Relaxed point defects in Mn3C2 (R-3c)

Each is one defect in a periodic cell, named by the atoms that it adds and removes. Nearby atoms may have rearranged, and its site needn't be the most stable one. Unless it was free, the lattice is the bulk crystal's, which may come from another functional.

One interstitial H atom (C24HMn36, net moment 80.9 μB), relaxed in r2SCAN with the lattice free:
61
Lattice="-7.4774 -4.3172 0.0009 -14.9561 -17.2666 0.0022 -9.9707 -5.7568 8.8808" pbc="T T T"
C -2.497 -1.455 0.077
C -14.959 -14.403 0.166
C -12.465 -10.088 0.165
Mn -21.523 -20.158 1.107
Mn -19.128 -18.793 1.117
Mn -16.675 -17.234 1.117
Mn -16.66 -14.478 1.106
Mn -14.171 -12.895 1.105
Mn -11.559 -11.531 1.109
Mn -11.67 -8.581 1.111
Mn -9.074 -7.19 1.115
Mn -6.691 -5.837 1.111
C -12.474 -12.967 2.048
C -9.968 -8.655 2.049
C -7.479 -4.325 2.047
H -9.973 -5.772 2.217
C -17.457 -15.838 2.386
C -14.951 -11.525 2.387
C -4.99 -2.902 2.386
Mn -20.734 -18.656 3.325
Mn -18.351 -17.303 3.32
Mn -15.755 -15.912 3.325
Mn -15.866 -12.962 3.326
Mn -13.254 -11.598 3.33
Mn -10.765 -10.015 3.329
Mn -10.75 -7.259 3.318
Mn -8.297 -5.7 3.318
Mn -5.902 -4.335 3.328
C -14.96 -14.405 4.27
C -12.466 -10.09 4.269
C -9.972 -5.771 4.356
C -19.942 -17.284 4.601
C -17.45 -12.963 4.601
C -7.484 -4.335 4.599
Mn -21.649 -20.091 5.543
Mn -21.646 -17.352 5.546
Mn -19.149 -15.777 5.547
Mn -16.543 -14.405 5.546
Mn -14.05 -10.093 5.544
Mn -11.675 -8.719 5.542
Mn -26.516 -23.027 5.562
Mn -24.125 -21.667 5.567
Mn -16.664 -11.469 5.564
C -17.452 -15.842 6.498
C -14.957 -11.528 6.495
C -12.467 -7.212 6.469
C -22.438 -18.722 6.821
C -19.944 -14.407 6.818
C -9.972 -5.771 6.845
Mn -13.27 -8.583 7.749
Mn -25.721 -21.53 7.774
Mn -23.345 -20.157 7.772
Mn -20.731 -18.781 7.752
Mn -20.852 -15.845 7.77
Mn -18.246 -14.473 7.769
Mn -15.75 -12.898 7.77
Mn -15.746 -10.158 7.773
Mn -10.88 -7.223 7.754
C -19.945 -17.287 8.715
C -17.453 -12.966 8.715
C -14.955 -8.648 8.715

One interstitial N atom (C32Mn48N, net moment 105 μB), relaxed in r2SCAN with the lattice free:
81
Lattice="4.9823 8.6297 0 4.9824 -8.6297 -0.0001 -0.0001 5.7531 -8.8872" pbc="T T T"
C 2.501 4.31 -8.768
C 7.471 4.322 -8.768
C 4.976 8.62 -8.768
C 4.983 -0.003 -8.696
Mn 8.378 2.849 -7.875
Mn 0.773 4.261 -7.875
Mn 5.798 10.141 -7.875
Mn 5.902 -1.448 -7.816
Mn 3.272 -0.076 -7.816
Mn 5.775 1.515 -7.816
Mn 3.402 2.875 -7.815
Mn 5.778 4.247 -7.818
Mn 3.284 5.814 -7.818
Mn 8.264 5.819 -7.816
Mn 5.887 7.191 -7.818
Mn 3.284 8.558 -7.815
C 4.983 -2.883 -6.878
C 2.489 1.438 -6.878
C 7.477 1.437 -6.878
C 4.983 5.75 -6.87
N 4.983 11.504 -6.769
C 4.984 2.876 -6.542
C 2.493 7.187 -6.542
C 7.472 7.188 -6.542
Mn 4.189 -1.522 -5.602
Mn 6.696 0.069 -5.602
Mn 4.064 1.445 -5.602
Mn 1.633 2.81 -5.561
Mn 6.683 2.802 -5.603
Mn 9.204 4.32 -5.561
Mn 4.197 4.38 -5.591
Mn 1.58 5.752 -5.603
Mn 6.563 5.754 -5.591
Mn 4.19 7.117 -5.591
Mn 6.686 8.697 -5.603
Mn 4.111 10.122 -5.561
C 4.983 -0.003 -4.669
C 2.501 4.323 -4.664
C 7.46 4.315 -4.664
C 4.987 8.614 -4.664
C 4.983 -5.756 -4.425
C 4.978 -2.865 -4.31
C 2.507 1.433 -4.31
C 7.465 1.424 -4.31
C 4.983 5.75 -4.308
Mn 5.876 -4.341 -3.387
Mn 3.277 -2.941 -3.379
Mn 5.775 -1.367 -3.383
Mn 3.406 -0.006 -3.383
Mn 8.381 -0.011 -3.379
Mn 0.78 1.393 -3.387
Mn 5.769 1.365 -3.383
Mn 3.291 2.944 -3.379
Mn 8.294 2.94 -3.387
Mn 5.899 4.304 -3.378
Mn 3.272 5.681 -3.378
Mn 5.778 7.267 -3.378
C 2.495 -1.439 -2.433
C 7.471 -1.439 -2.433
C 4.983 2.87 -2.433
C 4.983 -5.756 -2.25
C 4.983 -0.003 -2.103
C 2.493 4.317 -2.098
C 7.469 4.311 -2.098
C 4.987 8.623 -2.098
Mn 6.688 -2.804 -1.153
Mn 4.082 -1.444 -1.154
Mn 1.705 -0.078 -1.153
Mn 6.681 -0.062 -1.154
Mn 4.185 1.498 -1.154
Mn 6.557 2.874 -1.153
Mn 4.187 4.226 -1.165
Mn 6.701 5.823 -1.165
Mn 4.061 7.202 -1.165
Mn 4.162 -4.387 -1.118
Mn 9.191 1.479 -1.118
Mn 1.596 2.901 -1.118
C 4.983 5.75 -0.326
C 4.99 -2.875 -0.205
C 2.492 1.428 -0.205
C 7.467 1.44 -0.206

One interstitial B atom (BC32Mn48, net moment 106.2 μB), relaxed in r2SCAN with the lattice free:
81
Lattice="5.0033 8.666 0 5.0033 -8.666 0 0 5.7773 -8.8329" pbc="T T T"
C 4.991 0.04 -8.666
C 2.545 4.32 -8.666
C 7.475 4.298 -8.666
C 5.004 8.664 -8.673
B 5.004 -2.891 -8.575
Mn 5.97 -1.34 -7.737
Mn 3.274 -0.059 -7.735
Mn 5.801 1.527 -7.735
Mn 3.428 2.875 -7.735
Mn 8.419 2.861 -7.735
Mn 0.86 4.162 -7.737
Mn 5.782 4.256 -7.735
Mn 8.18 5.837 -7.737
Mn 3.318 5.857 -7.735
Mn 5.898 7.226 -7.723
Mn 3.311 8.608 -7.723
Mn 5.802 10.157 -7.723
C 5.004 -2.891 -6.919
C 2.505 1.442 -6.785
C 7.504 1.444 -6.785
C 5.002 5.772 -6.785
C 5.004 2.886 -6.45
C 2.521 7.233 -6.448
C 7.483 7.229 -6.448
C 5.006 11.529 -6.448
Mn 4.219 -1.512 -5.57
Mn 9.205 4.405 -5.57
Mn 1.587 5.765 -5.57
Mn 6.722 0.077 -5.512
Mn 4.091 1.439 -5.52
Mn 1.712 2.803 -5.512
Mn 6.714 2.819 -5.52
Mn 4.206 4.401 -5.52
Mn 6.577 5.779 -5.512
Mn 4.211 7.15 -5.512
Mn 6.711 8.735 -5.512
Mn 4.088 10.107 -5.512
C 5.003 -0.003 -4.598
C 2.502 4.332 -4.598
C 7.506 4.33 -4.598
C 5.004 8.664 -4.597
C 5.004 -2.891 -4.301
C 2.505 1.441 -4.242
C 7.504 1.445 -4.242
C 5.001 5.772 -4.242
Mn 5.916 -4.327 -3.339
Mn 3.304 -2.963 -3.339
Mn 5.791 -1.383 -3.339
Mn 3.416 -0.008 -3.318
Mn 8.415 -0.016 -3.311
Mn 0.784 1.383 -3.311
Mn 5.797 1.371 -3.319
Mn 3.295 2.957 -3.319
Mn 8.303 2.958 -3.318
Mn 5.919 4.331 -3.319
Mn 3.291 5.708 -3.318
Mn 5.811 7.292 -3.311
C 5.004 -5.771 -2.384
C 2.509 -1.452 -2.384
C 7.497 -1.451 -2.384
C 5.004 2.886 -2.389
C 4.999 -0.003 -2.058
C 2.503 4.335 -2.058
C 7.508 4.327 -2.058
C 5.004 8.664 -2.107
Mn 4.211 -4.4 -1.128
Mn 6.707 -2.823 -1.128
Mn 4.093 -1.45 -1.128
Mn 1.685 -0.067 -1.054
Mn 6.691 -0.084 -1.127
Mn 4.21 1.515 -1.111
Mn 9.221 1.489 -1.054
Mn 1.587 2.91 -1.127
Mn 6.588 2.885 -1.111
Mn 4.212 4.259 -1.111
Mn 6.732 5.833 -1.127
Mn 4.105 7.237 -1.054
C 5.004 -2.891 -0.185
C 7.47 1.435 -0.171
C 2.514 1.475 -0.171
C 5.027 5.748 -0.171

One interstitial P atom (C32Mn48P, net moment 106.8 μB), relaxed in r2SCAN with the lattice free:
81
Lattice="5.02 8.6949 0 5.02 -8.6949 0 0 5.7966 -8.8832" pbc="T T T"
C 2.51 4.35 -8.762
C 7.503 4.359 -8.762
C 4.999 8.678 -8.762
C 5.004 -0.001 -8.729
Mn 8.311 2.805 -7.929
Mn 0.761 4.427 -7.929
Mn 5.941 10.155 -7.929
Mn 5.932 -1.431 -7.815
Mn 3.302 -0.089 -7.815
Mn 5.779 1.518 -7.815
Mn 3.44 2.909 -7.813
Mn 5.803 4.28 -7.819
Mn 3.292 5.862 -7.819
Mn 8.287 5.884 -7.813
Mn 5.918 7.245 -7.819
Mn 3.286 8.594 -7.813
C 4.988 -2.825 -6.883
C 2.566 1.426 -6.883
C 7.458 1.397 -6.883
C 5.004 5.796 -6.875
C 5.011 2.905 -6.539
C 2.497 7.235 -6.539
C 7.504 7.247 -6.539
P 5.004 11.592 -6.536
Mn 4.198 -1.47 -5.592
Mn 6.679 0.036 -5.592
Mn 4.135 1.432 -5.592
Mn 6.691 2.807 -5.59
Mn 4.234 4.422 -5.586
Mn 1.572 5.829 -5.59
Mn 6.579 5.816 -5.586
Mn 4.2 7.15 -5.586
Mn 6.749 8.751 -5.59
Mn 1.941 2.793 -5.53
Mn 9.136 4.645 -5.53
Mn 3.935 9.95 -5.53
C 5.004 11.592 -4.751
C 2.539 4.382 -4.651
C 7.461 4.367 -4.651
C 5.013 8.638 -4.651
C 5.004 -0.001 -4.618
C 4.993 -2.852 -4.275
C 2.54 1.434 -4.275
C 7.479 1.415 -4.275
C 5.004 5.796 -4.289
Mn 5.896 -4.419 -3.436
Mn 5.793 -1.375 -3.362
Mn 3.419 0.003 -3.362
Mn 0.732 1.436 -3.437
Mn 5.8 1.37 -3.362
Mn 8.384 2.981 -3.436
Mn 5.929 4.345 -3.359
Mn 3.286 5.721 -3.359
Mn 5.798 7.322 -3.359
Mn 3.266 -2.943 -3.323
Mn 8.421 -0.035 -3.323
Mn 3.325 2.976 -3.323
C 7.504 -1.465 -2.418
C 2.487 -1.434 -2.418
C 5.022 2.896 -2.418
C 5.004 -5.797 -2.286
C 5.004 -0.001 -2.077
C 2.501 4.346 -2.096
C 7.511 4.353 -2.096
C 5 8.689 -2.096
Mn 6.709 -2.84 -1.163
Mn 4.086 -1.449 -1.15
Mn 1.693 -0.058 -1.163
Mn 6.718 -0.071 -1.15
Mn 4.209 1.518 -1.15
Mn 6.611 2.895 -1.163
Mn 4.179 -4.42 -1.131
Mn 9.244 1.495 -1.131
Mn 1.589 2.923 -1.131
Mn 4.22 4.275 -1.137
Mn 6.713 5.877 -1.137
Mn 4.079 7.235 -1.137
C 5.004 -2.896 -0.216
C 2.497 1.447 -0.216
C 7.512 1.447 -0.216
C 5.004 5.796 -0.209

One interstitial F atom (C32FMn48, net moment 110.1 μB), relaxed in r2SCAN with the lattice free:
81
Lattice="-4.9909 -8.6445 0.003 -9.9817 0 0.0004 -4.9911 -2.8845 -8.954" pbc="T T T"
C -9.972 -8.642 -8.813
C -12.463 -4.299 -8.814
C -7.456 -4.314 -8.815
C -14.955 -8.633 -8.728
Mn -11.667 -8.721 -7.859
Mn -9.146 -7.129 -7.899
Mn -11.565 -5.769 -7.899
Mn -6.54 -5.741 -7.86
Mn -9.179 -4.354 -7.9
Mn -11.685 -2.791 -7.861
Mn -14.026 -10.069 -7.83
Mn -9.065 -10.076 -7.836
Mn -16.662 -8.719 -7.829
Mn -14.176 -7.11 -7.83
Mn -14.159 -4.367 -7.837
Mn -6.668 -2.81 -7.837
C -12.489 -7.198 -6.933
C -7.447 -7.215 -6.932
C -4.973 -2.869 -6.868
C -9.954 -2.84 -6.933
C -9.963 -5.75 -6.78
C -17.463 -10.07 -6.551
C -12.455 -10.085 -6.552
C -14.946 -5.74 -6.553
Mn -10.867 -7.277 -5.751
Mn -10.833 -4.204 -5.751
Mn -8.19 -5.771 -5.75
Mn -15.756 -10.141 -5.609
Mn -10.759 -10.148 -5.588
Mn -13.248 -8.572 -5.609
Mn -8.246 -8.546 -5.586
Mn -15.859 -7.183 -5.609
Mn -13.243 -5.839 -5.587
Mn -5.758 -4.241 -5.59
Mn -13.374 -2.863 -5.59
Mn -8.401 -2.866 -5.588
C -14.955 -8.632 -4.67
C -9.931 -8.634 -4.632
C -12.476 -4.337 -4.634
C -7.483 -4.281 -4.634
F -9.965 -5.75 -4.486
C -12.445 -7.22 -4.339
C -7.45 -7.164 -4.338
C -9.996 -2.867 -4.34
C -4.973 -2.869 -4.302
Mn -11.526 -8.634 -3.384
Mn -6.553 -8.638 -3.382
Mn -14.17 -7.259 -3.382
Mn -6.684 -5.66 -3.386
Mn -4.067 -4.317 -3.362
Mn -11.681 -2.954 -3.386
Mn -6.68 -2.928 -3.363
Mn -9.168 -1.352 -3.384
Mn -4.171 -1.361 -3.364
Mn -9.093 -7.296 -3.221
Mn -11.737 -5.731 -3.221
Mn -9.06 -4.223 -3.222
C -4.982 -5.759 -2.419
C -7.472 -1.414 -2.421
C -2.465 -1.43 -2.421
C -9.963 -5.75 -2.191
C -14.955 -8.631 -2.104
C -9.973 -8.66 -2.038
C -12.479 -4.286 -2.039
C -7.438 -4.302 -2.041
Mn -13.259 -8.69 -1.134
Mn -8.243 -8.709 -1.111
Mn -10.748 -7.146 -1.073
Mn -5.769 -7.132 -1.135
Mn -13.387 -5.759 -1.111
Mn -8.362 -5.729 -1.073
Mn -10.781 -4.372 -1.073
Mn -5.752 -4.389 -1.142
Mn -8.261 -2.779 -1.113
Mn -3.265 -2.781 -1.142
Mn -10.863 -1.424 -1.137
Mn -5.902 -1.432 -1.143
C -12.47 -7.186 -0.157
C -7.465 -7.201 -0.158
C -9.956 -2.859 -0.159
C -4.973 -2.867 -0.244

One interstitial O atom (C32Mn48O, net moment 109.5 μB), relaxed in r2SCAN with the lattice free:
81
Lattice="4.987 8.6375 -0.0006 4.9872 -8.6375 -0.0009 -0.0015 5.7583 -8.9397" pbc="T T T"
O 5.005 5.755 -8.939
C 5.006 -0.004 -8.755
C 2.519 4.294 -8.779
C 7.515 4.331 -8.78
C 4.984 8.639 -8.779
Mn 5.916 -1.453 -7.818
Mn 3.297 -0.067 -7.818
Mn 5.806 1.508 -7.818
Mn 3.434 2.867 -7.838
Mn 8.413 2.87 -7.836
Mn 0.804 4.247 -7.834
Mn 8.294 5.837 -7.839
Mn 3.291 8.56 -7.838
Mn 5.801 10.148 -7.835
Mn 5.825 4.25 -7.735
Mn 3.295 5.799 -7.735
Mn 5.9 7.215 -7.735
C 5.004 -2.892 -6.873
C 2.506 1.443 -6.873
C 7.509 1.439 -6.873
C 5.007 5.755 -6.622
C 5.006 11.513 -6.558
C 4.999 2.855 -6.512
C 2.498 7.211 -6.512
C 7.522 7.198 -6.513
Mn 4.225 -1.526 -5.599
Mn 6.716 0.08 -5.6
Mn 4.079 1.435 -5.6
Mn 1.715 2.816 -5.592
Mn 6.721 2.806 -5.581
Mn 9.198 4.374 -5.592
Mn 1.595 5.744 -5.58
Mn 6.703 8.714 -5.581
Mn 4.107 10.074 -5.592
Mn 4.23 4.353 -5.525
Mn 6.61 5.783 -5.525
Mn 4.181 7.129 -5.525
C 5.007 -0.003 -4.717
C 2.504 4.316 -4.618
C 7.504 4.306 -4.619
C 5.012 8.642 -4.618
C 5.001 -2.89 -4.319
C 2.509 1.445 -4.319
C 7.51 1.435 -4.32
C 5.007 5.755 -4.221
Mn 3.31 -2.963 -3.357
Mn 5.833 -1.377 -3.413
Mn 3.404 -0.032 -3.413
Mn 8.418 0.007 -3.358
Mn 5.784 1.399 -3.413
Mn 3.292 2.945 -3.357
Mn 5.906 -4.324 -3.346
Mn 0.816 1.377 -3.345
Mn 8.299 2.935 -3.346
Mn 5.934 4.316 -3.339
Mn 3.297 5.671 -3.338
Mn 5.789 7.277 -3.338
C 5.007 -5.762 -2.38
C 7.515 -1.46 -2.426
C 2.492 -1.447 -2.426
C 5.015 2.897 -2.426
C 5.007 -0.003 -2.316
C 2.504 4.312 -2.065
C 7.507 4.309 -2.066
C 5.009 8.643 -2.065
Mn 4.114 -1.464 -1.203
Mn 6.719 -0.047 -1.202
Mn 4.19 1.501 -1.203
Mn 4.212 -4.397 -1.103
Mn 6.722 -2.809 -1.1
Mn 1.72 -0.086 -1.099
Mn 9.209 1.505 -1.103
Mn 1.6 2.881 -1.102
Mn 6.579 2.885 -1.1
Mn 4.207 4.243 -1.12
Mn 6.717 5.818 -1.12
Mn 4.098 7.203 -1.12
C 5.029 -2.888 -0.158
C 2.498 1.42 -0.159
C 7.495 1.457 -0.159
C 5.007 5.755 -0.183
